Relaxed point defects in NaMgLiSiTe4 (P21/m)

Each is one defect in a periodic cell, named by the atoms that it adds and removes. Nearby atoms may have rearranged, and its site needn't be the most stable one. Unless it was free, the lattice is the bulk crystal's, which may come from another functional.

Si in place of one Te atom (Li6Mg6Na6Si7Te23, charge -2, atomic moments summing to 0.8 μB), relaxed in r2SCAN:
48
Lattice="0.5171 -8.456 7.3475 8.5216 8.456 0.6459 -8.0045 8.456 6.7016" pbc="T T T"
Te 2.961 4.367 1.673
Te -1.292 1.931 1.989
Li 1.516 2.053 2.448
Si 7.852 6.436 2.815
Si 1.751 6.317 2.86
Si -1.202 2.094 4.508
Li -0.814 -2.002 4.781
Li -0.918 6.409 4.864
Te 1.197 2.101 5.137
Te 1.159 10.597 5.146
Si 7.302 2.163 5.181
Te 1.93 -2.162 5.336
Te 1.858 6.379 5.362
Te -2.36 4.174 5.648
Te -2.42 8.625 5.636
Te -2.402 0.163 5.751
Te 6.069 0.213 6.37
Te 6.236 4.227 6.378
Mg -4.493 6.139 6.407
Na -7.929 8.362 6.665
Mg 4.14 -2.127 6.993
Mg 4.156 6.301 6.969
Na 0.575 -4.259 7.345
Na 0.57 -0.062 7.317
Na 0.479 4.243 7.336
Na 0.438 8.536 7.365
Na 0.534 12.803 7.369
Mg -3.109 2.276 7.686
Mg -3.102 10.454 7.736
Te -5.018 8.249 8.326
Mg 5.5 2.261 8.36
Te -5.156 4.22 8.362
Te 3.365 4.299 8.942
Te 3.462 -0.186 9.027
Te 3.438 8.257 8.977
Te -0.829 2.08 9.328
Te -0.856 10.791 9.373
Te -0.111 -2.166 9.539
Si -6.523 6.365 9.535
Te -0.171 6.391 9.554
Li 1.943 2.053 9.813
Li 1.924 10.481 9.806
Si 2.237 6.328 10.154
Te -6.829 2.063 11.843
Si -0.704 2.127 11.835
Li -0.457 6.361 12.263
Te 2.353 6.324 12.66
Te -1.891 4.058 13.1
